Relaxed structures from a DFT study of a proton bound to O at the 180° domain wall on (100) in polar orthorhombic (Pca21) Hf0.5Zr0.5O2

They can include metastable forms and reference structures, such as a clean host or a free molecule. Learned potentials proposed many of the starting structures, and made any amorphous part.

The defect with the wall at one place (HHf32O128Zr32, charge +1), relaxed in r2SCAN+rVV10:
193
Lattice="5.0629 5.039 0 -5.0629 5.039 0 -0.0854 -0.0874 41.9046" pbc="T T T"
Hf -4.956 4.94 0.161
Hf 0.109 4.939 0.161
O -2.828 5.787 0.581
O 2.237 5.787 0.579
O -1.226 3.433 1.249
O -1.227 8.471 1.249
O 1.29 3.598 1.359
O 1.289 8.637 1.36
O -0.473 0.804 1.92
O -0.472 5.843 1.92
Zr -2.414 4.908 2.438
Zr 2.648 4.909 2.438
Hf 0.074 2.572 2.77
Hf 0.073 7.611 2.77
O -3.099 6.656 3.225
O 1.964 6.658 3.225
O -1.163 3.944 3.849
O 3.899 3.944 3.849
O -3.715 3.933 3.988
O 1.348 3.933 3.988
O -0.588 1.569 4.512
O -0.588 6.607 4.512
Zr -2.446 2.558 5.046
Zr -2.445 7.597 5.046
Hf 0.086 4.899 5.385
Hf 0.086 9.938 5.385
O -3.136 5.875 5.879
O 1.927 5.875 5.878
O -1.171 3.53 6.451
O -1.172 8.569 6.451
O 1.345 3.531 6.617
O 1.345 8.57 6.617
O -0.599 0.86 7.135
O -0.599 5.899 7.135
Zr -2.447 4.907 7.667
Zr 2.616 4.907 7.667
Hf 0.08 2.563 8.001
Hf 0.08 7.603 8.001
O -3.146 6.623 8.512
O 1.917 6.623 8.512
O -1.176 3.926 9.071
O 3.887 3.927 9.071
O -3.721 3.932 9.242
O 1.341 3.932 9.242
O -0.606 1.558 9.759
O -0.605 6.598 9.759
Zr -2.453 2.55 10.286
Zr -2.453 7.589 10.286
Hf 0.076 4.895 10.62
Hf 0.076 9.934 10.62
O -3.151 5.873 11.141
O 1.911 5.873 11.141
O -1.179 3.531 11.694
O -1.179 8.57 11.695
O 1.337 3.523 11.866
O 1.337 8.562 11.866
O -0.61 0.857 12.386
O -0.61 5.896 12.386
Zr -2.456 4.904 12.905
Zr 2.606 4.903 12.905
Hf 0.072 2.559 13.241
Hf 0.073 7.598 13.24
O -3.155 6.619 13.767
O 1.908 6.619 13.767
O -1.183 3.919 14.319
O 3.879 3.918 14.321
O -3.729 3.93 14.49
O 1.333 3.932 14.489
O -0.611 1.553 15.015
O -0.61 6.595 15.017
Zr -2.46 2.547 15.524
Zr -2.461 7.586 15.525
Hf 0.069 4.89 15.863
Hf 0.069 9.923 15.86
O -3.154 5.864 16.391
O 1.911 5.866 16.391
O -1.187 3.529 16.942
O -1.187 8.564 16.95
O 1.33 3.513 17.103
O 1.325 8.55 17.114
O -0.606 0.844 17.646
O -0.603 5.888 17.66
Zr -2.467 4.901 18.144
Zr 2.602 4.902 18.138
Hf 0.069 2.55 18.471
Hf 0.072 7.597 18.497
O -3.145 6.626 19.012
O 1.915 6.625 19.017
O -1.185 3.914 19.558
O 3.874 3.918 19.582
O -3.732 3.938 19.726
O 1.329 3.935 19.696
O -0.584 1.587 20.297
O -0.588 6.608 20.343
Zr -2.466 2.559 20.783
Zr -2.475 7.591 20.78
Hf 0.091 4.848 21.041
Hf -4.997 4.889 21.096
O -3.097 5.84 21.612
O 1.949 5.841 21.595
O -1.218 3.609 22.204
O -1.214 8.578 22.22
O 1.292 3.506 22.297
O 1.291 8.55 22.319
O -0.48 0.795 22.952
O -0.413 5.835 23.054
Zr -2.563 4.911 23.42
Zr 2.589 4.953 23.39
Hf 0.062 2.582 23.727
H 0.037 5.296 23.742
Hf 0.057 7.791 23.795
O -2.856 6.79 24.115
O 2.243 6.806 24.128
O 1.14 4.225 24.812
O -1.337 3.863 24.867
O 3.71 3.872 24.9
O -3.898 4.174 24.881
O 0.186 1.744 25.595
O 0.164 6.761 25.559
Zr 2.33 2.583 26.046
Zr -2.705 2.588 26.051
Hf -0.178 4.937 26.395
Hf 4.881 4.954 26.405
O -2.13 5.85 26.762
O 2.945 5.851 26.775
O 1.095 3.531 27.426
O 1.094 8.565 27.43
O -1.421 3.576 27.561
O -1.426 8.613 27.564
O 0.475 0.86 28.115
O 0.476 5.9 28.104
Zr -2.711 4.917 28.668
Zr 2.353 4.918 28.668
Hf -0.171 2.588 28.998
Hf -0.171 7.626 28.991
O -2.024 6.655 29.429
O 3.042 6.657 29.431
O -3.975 3.957 30.037
O 1.087 3.956 30.036
O -1.428 3.946 30.192
O 3.635 3.945 30.193
O 0.511 1.584 30.708
O 0.512 6.62 30.704
Zr -2.697 2.572 31.282
Zr 2.367 2.572 31.282
Hf -0.16 4.92 31.615
Hf 4.902 4.918 31.614
O -2.001 5.889 32.073
O 3.061 5.889 32.073
O 1.099 3.545 32.651
O 1.098 8.583 32.653
O -1.417 3.548 32.816
O -1.416 8.587 32.816
O 0.528 0.879 33.329
O 0.527 5.918 33.329
Zr -2.684 4.919 33.901
Zr 2.379 4.919 33.901
Hf -0.153 2.577 34.233
Hf -0.153 7.616 34.233
O -1.99 6.642 34.702
O 3.072 6.643 34.702
O -3.955 3.945 35.274
O 1.108 3.944 35.274
O -1.407 3.948 35.435
O 3.656 3.948 35.435
O 0.53 1.575 35.962
O 0.531 6.614 35.962
Zr -2.677 2.57 36.516
Zr 2.386 2.57 36.516
Hf -0.142 4.911 36.854
Hf 4.921 4.911 36.854
O -1.99 5.877 37.325
O 3.072 5.878 37.326
O 1.119 3.547 37.901
O 1.119 8.585 37.901
O -1.401 3.526 38.033
O -1.401 8.565 38.033
O 0.5 0.845 38.619
O 0.5 5.883 38.619
Zr -2.646 4.907 39.128
Zr 2.417 4.907 39.128
Hf -0.165 2.576 39.462
Hf -0.166 7.614 39.463
O -2.12 6.711 39.91
O 2.943 6.712 39.911
O -3.862 3.855 40.531
O 1.202 3.854 40.532
O -1.317 4.069 40.632
O 3.745 4.069 40.631
O 0.173 1.662 41.269
O 0.173 6.7 41.27
Zr -2.647 2.525 41.74
Zr 2.416 2.524 41.74

The defect with the wall at one place (HHf32O128Zr32, charge +1), relaxed in r2SCAN+rVV10:
193
Lattice="5.0629 5.039 0 -5.0629 5.039 0 -0.0854 -0.0874 41.9046" pbc="T T T"
Hf -4.951 4.941 0.16
Hf 0.111 4.941 0.16
O -2.824 5.787 0.581
O 2.239 5.787 0.58
O -1.224 3.432 1.248
O -1.224 8.47 1.248
O 1.292 3.597 1.359
O 1.292 8.636 1.359
O -0.47 0.803 1.919
O -0.47 5.842 1.919
Zr -2.412 4.906 2.438
Zr 2.651 4.906 2.438
Hf 0.076 2.57 2.769
Hf 0.076 7.609 2.769
O -3.097 6.654 3.225
O 1.966 6.654 3.225
O -1.161 3.941 3.849
O 3.902 3.941 3.849
O -3.712 3.93 3.988
O 1.351 3.93 3.988
O -0.585 1.565 4.511
O -0.586 6.604 4.511
Zr -2.443 2.554 5.045
Zr -2.443 7.593 5.045
Hf 0.088 4.894 5.384
Hf 0.088 9.933 5.384
O -3.133 5.87 5.879
O 1.93 5.87 5.879
O -1.169 3.524 6.451
O -1.169 8.563 6.451
O 1.347 3.525 6.616
O 1.347 8.564 6.616
O -0.597 0.853 7.135
O -0.597 5.892 7.135
Zr -2.445 4.899 7.666
Zr 2.618 4.899 7.666
Hf 0.082 2.556 8.001
Hf 0.082 7.595 8.001
O -3.145 6.615 8.512
O 1.918 6.615 8.512
O -1.174 3.918 9.071
O 3.889 3.918 9.071
O -3.72 3.923 9.242
O 1.343 3.923 9.242
O -0.604 1.55 9.758
O -0.604 6.589 9.759
Zr -2.452 2.54 10.286
Zr -2.452 7.579 10.286
Hf 0.077 4.885 10.619
Hf 0.077 9.925 10.62
O -3.151 5.864 11.141
O 1.911 5.863 11.141
O -1.178 3.52 11.693
O -1.178 8.559 11.694
O 1.338 3.512 11.866
O 1.338 8.551 11.866
O -0.611 0.845 12.385
O -0.611 5.884 12.385
Zr -2.456 4.891 12.905
Zr 2.606 4.891 12.905
Hf 0.072 2.547 13.24
Hf 0.072 7.585 13.239
O -3.158 6.604 13.768
O 1.905 6.604 13.767
O -1.184 3.905 14.318
O 3.878 3.905 14.32
O -3.73 3.915 14.491
O 1.332 3.917 14.489
O -0.614 1.538 15.012
O -0.614 6.58 15.014
Zr -2.462 2.531 15.524
Zr -2.463 7.569 15.525
Hf 0.065 4.876 15.861
Hf 0.065 9.908 15.858
O -3.163 5.852 16.394
O 1.904 5.853 16.392
O -1.191 3.513 16.938
O -1.19 8.548 16.95
O 1.327 3.5 17.105
O 1.321 8.536 17.118
O -0.619 0.828 17.639
O -0.612 5.873 17.654
Zr -2.472 4.885 18.146
Zr 2.596 4.886 18.137
Hf 0.063 2.53 18.467
Hf 0.064 7.58 18.496
O -3.156 6.603 19.017
O 1.896 6.599 19.019
O -1.19 3.893 19.55
O 3.865 3.901 19.586
O -3.74 3.918 19.739
O 1.325 3.909 19.706
O -0.604 1.555 20.273
O -0.615 6.578 20.325
Zr -2.472 2.532 20.782
Zr -2.483 7.571 20.783
Hf 0.081 4.829 21.039
Hf 0.043 9.908 21.103
O -3.142 5.848 21.64
O 1.919 5.84 21.615
O -1.221 3.568 22.189
O -1.215 8.527 22.234
O 1.291 3.52 22.333
O 1.285 8.546 22.343
O -0.59 0.818 22.906
O -0.518 5.845 22.985
Zr -2.584 4.871 23.421
Zr 2.575 4.918 23.413
H -0.2 5.282 23.714
Hf 0.046 2.546 23.753
Hf 0.044 7.734 23.821
O -3.13 6.67 24.216
O 1.921 6.683 24.223
O -1.233 3.953 24.786
O -3.798 3.99 24.94
O 1.264 3.996 24.912
O 3.819 3.959 24.862
O -0.525 6.647 25.547
O -0.517 1.646 25.581
Zr -2.498 2.55 26.059
Zr 2.54 2.564 26.057
Hf -5.01 4.913 26.418
Hf 0.073 4.888 26.411
O 2.203 5.745 26.748
O -2.899 5.755 26.749
O 1.189 3.345 27.505
O -1.325 3.676 27.491
O 1.191 8.385 27.498
O -1.327 8.696 27.503
O 0.15 0.74 28.241
O 0.183 5.784 28.226
Zr -2.711 4.915 28.681
Zr 2.364 4.915 28.688
Hf -0.163 2.587 29.011
Hf -0.156 7.62 29.002
O -2.125 6.712 29.375
O 2.932 6.721 29.377
O -3.952 3.993 30.068
O 1.112 3.994 30.069
O -1.406 3.943 30.181
O 3.657 3.939 30.184
O 0.477 1.626 30.738
O 0.477 6.664 30.739
Zr -2.697 2.59 31.284
Zr 2.368 2.589 31.283
Hf -0.154 4.928 31.616
Hf 4.909 4.927 31.616
O 3.046 5.886 32.049
O -2.017 5.886 32.051
O 1.105 3.55 32.665
O 1.104 8.59 32.665
O -1.41 3.558 32.811
O -1.41 8.597 32.812
O 0.52 0.881 33.337
O 0.521 5.92 33.337
Zr -2.681 4.927 33.899
Zr 2.381 4.926 33.899
Hf -0.149 2.587 34.233
Hf -0.149 7.626 34.234
O -1.994 6.655 34.693
O 3.069 6.655 34.693
O -3.949 3.954 35.278
O 1.114 3.954 35.278
O -1.403 3.956 35.432
O 3.66 3.956 35.432
O 0.53 1.585 35.964
O 0.53 6.624 35.964
Zr -2.673 2.576 36.514
Zr 2.39 2.576 36.514
Hf -0.137 4.917 36.853
Hf 4.926 4.917 36.853
O -1.989 5.882 37.322
O 3.074 5.881 37.322
O 1.123 3.551 37.901
O 1.123 8.59 37.901
O -1.397 3.531 38.032
O -1.397 8.57 38.032
O 0.502 0.848 38.619
O 0.502 5.887 38.619
Zr -2.642 4.91 39.127
Zr 2.421 4.91 39.127
Hf -0.161 2.58 39.462
Hf -0.161 7.619 39.462
O -2.116 6.714 39.909
O 2.947 6.714 39.909
O -3.857 3.857 40.531
O 1.206 3.857 40.531
O -1.314 4.071 40.631
O 3.749 4.071 40.631
O 0.178 1.663 41.268
O 0.179 6.702 41.268
Zr -2.644 2.525 41.739
Zr 2.419 2.525 41.739

The defect with the wall at one place (HHf32O128Zr32, charge +1), relaxed in r2SCAN+rVV10:
193
Lattice="5.0629 5.039 0 -5.0629 5.039 0 -0.0854 -0.0874 41.9046" pbc="T T T"
Hf -4.952 4.937 0.161
Hf 0.111 4.936 0.161
O -2.825 5.784 0.582
O 2.238 5.784 0.582
O -1.223 3.431 1.25
O -1.223 8.47 1.25
O 1.293 3.594 1.36
O 1.293 8.633 1.36
O -0.47 0.802 1.92
O -0.47 5.841 1.92
Zr -2.411 4.905 2.439
Zr 2.652 4.905 2.439
Hf 0.077 2.569 2.77
Hf 0.077 7.608 2.77
O -3.095 6.654 3.226
O 1.968 6.655 3.226
O -1.16 3.942 3.85
O 3.903 3.942 3.85
O -3.711 3.931 3.99
O 1.352 3.931 3.99
O -0.585 1.567 4.513
O -0.585 6.606 4.513
Zr -2.442 2.557 5.047
Zr -2.442 7.596 5.047
Hf 0.09 4.897 5.386
Hf 0.09 9.936 5.386
O -3.132 5.873 5.88
O 1.931 5.873 5.88
O -1.168 3.528 6.453
O -1.168 8.567 6.453
O 1.349 3.529 6.618
O 1.349 8.568 6.618
O -0.595 0.858 7.136
O -0.595 5.897 7.136
Zr -2.443 4.906 7.668
Zr 2.62 4.906 7.668
Hf 0.084 2.562 8.002
Hf 0.084 7.601 8.003
O -3.143 6.622 8.514
O 1.919 6.622 8.514
O -1.172 3.926 9.072
O 3.891 3.926 9.073
O -3.718 3.93 9.244
O 1.345 3.93 9.243
O -0.603 1.558 9.76
O -0.603 6.597 9.76
Zr -2.45 2.549 10.288
Zr -2.45 7.589 10.288
Hf 0.079 4.894 10.621
Hf 0.079 9.933 10.622
O -3.15 5.874 11.143
O 1.912 5.874 11.143
O -1.177 3.531 11.695
O -1.177 8.57 11.696
O 1.34 3.523 11.868
O 1.34 8.562 11.869
O -0.609 0.857 12.386
O -0.609 5.896 12.386
Zr -2.454 4.904 12.907
Zr 2.608 4.904 12.907
Hf 0.074 2.559 13.242
Hf 0.074 7.597 13.241
O -3.156 6.617 13.771
O 1.906 6.617 13.769
O -1.182 3.919 14.319
O 3.88 3.918 14.322
O -3.728 3.929 14.493
O 1.334 3.931 14.492
O -0.613 1.552 15.014
O -0.613 6.594 15.016
Zr -2.46 2.546 15.526
Zr -2.461 7.585 15.528
Hf 0.068 4.891 15.863
Hf 0.067 9.923 15.861
O -3.162 5.869 16.397
O 1.905 5.869 16.395
O -1.189 3.53 16.94
O -1.188 8.565 16.953
O 1.33 3.517 17.109
O 1.324 8.553 17.121
O -0.618 0.846 17.639
O -0.611 5.892 17.654
Zr -2.47 4.903 18.149
Zr 2.598 4.905 18.14
Hf 0.065 2.548 18.469
Hf 0.065 7.598 18.499
O -3.155 6.62 19.022
O 1.896 6.617 19.023
O -1.187 3.913 19.552
O 3.867 3.921 19.59
O -3.737 3.936 19.745
O 1.327 3.927 19.713
O -0.605 1.573 20.27
O -0.617 6.597 20.324
Zr -2.468 2.552 20.784
Zr -2.481 7.592 20.787
Hf 0.081 4.851 21.043
Hf 0.042 9.93 21.106
O -3.146 5.873 21.647
O 1.917 5.865 21.62
O -1.22 3.588 22.192
O -1.214 8.547 22.24
O 1.294 3.547 22.346
O 1.286 8.569 22.353
O -0.6 0.85 22.891
O -0.525 5.876 22.971
Zr -2.587 4.895 23.425
Zr 2.574 4.945 23.418
H -0.226 5.312 23.707
Hf 0.047 2.568 23.758
Hf 0.044 7.758 23.828
O -3.155 6.67 24.241
O 1.893 6.684 24.244
O -1.214 4.005 24.785
O 1.281 3.99 24.95
O 3.835 4.011 24.864
O -3.781 3.991 24.97
O -0.608 1.636 25.533
O -0.606 6.653 25.505
Zr -2.484 2.585 26.072
Zr 2.561 2.605 26.069
Hf 0.048 4.939 26.43
Hf -5.029 4.958 26.444
O -3.143 5.887 26.851
O 1.93 5.881 26.852
O -1.228 3.589 27.444
O -1.231 8.62 27.46
O 1.285 3.547 27.564
O 1.286 8.585 27.558
O -0.534 0.857 28.212
O -0.527 5.894 28.202
Zr -2.504 4.947 28.691
Zr 2.556 4.943 28.702
Hf 0.078 2.623 29.023
Hf 0.078 7.66 29.016
O -2.886 6.805 29.367
O 2.177 6.805 29.365
O -1.318 3.841 30.119
O 3.744 3.84 30.124
O -3.866 4.169 30.135
O 1.196 4.167 30.139
O 0.173 1.731 30.856
O 0.172 6.769 30.853
Zr -2.705 2.59 31.302
Zr 2.36 2.589 31.305
Hf -0.155 4.93 31.628
Hf 4.909 4.929 31.627
O -2.125 5.827 31.999
O 2.938 5.828 31.998
O 1.116 3.512 32.696
O 1.116 8.55 32.695
O -1.401 3.562 32.805
O -1.401 8.602 32.806
O 0.482 0.838 33.367
O 0.481 5.878 33.367
Zr -2.69 4.909 33.903
Zr 2.373 4.91 33.902
Hf -0.151 2.576 34.236
Hf -0.151 7.615 34.236
O -2.015 6.654 34.673
O 3.048 6.654 34.673
O -3.952 3.946 35.291
O 1.111 3.947 35.29
O -1.404 3.943 35.431
O 3.659 3.943 35.431
O 0.518 1.581 35.971
O 0.519 6.62 35.971
Zr -2.677 2.567 36.515
Zr 2.385 2.567 36.514
Hf -0.139 4.906 36.855
Hf 4.924 4.906 36.855
O -1.997 5.869 37.316
O 3.066 5.87 37.316
O 1.123 3.541 37.906
O 1.123 8.58 37.906
O -1.398 3.522 38.031
O -1.398 8.561 38.032
O 0.497 0.838 38.621
O 0.497 5.877 38.621
Zr -2.644 4.903 39.127
Zr 2.419 4.903 39.127
Hf -0.162 2.573 39.462
Hf -0.162 7.612 39.462
O -2.119 6.709 39.908
O 2.944 6.709 39.908
O -3.857 3.852 40.533
O 1.206 3.852 40.533
O -1.314 4.066 40.631
O 3.749 4.066 40.631
O 0.174 1.659 41.269
O 0.174 6.697 41.269
Zr -2.642 2.522 41.74
Zr 2.421 2.522 41.74
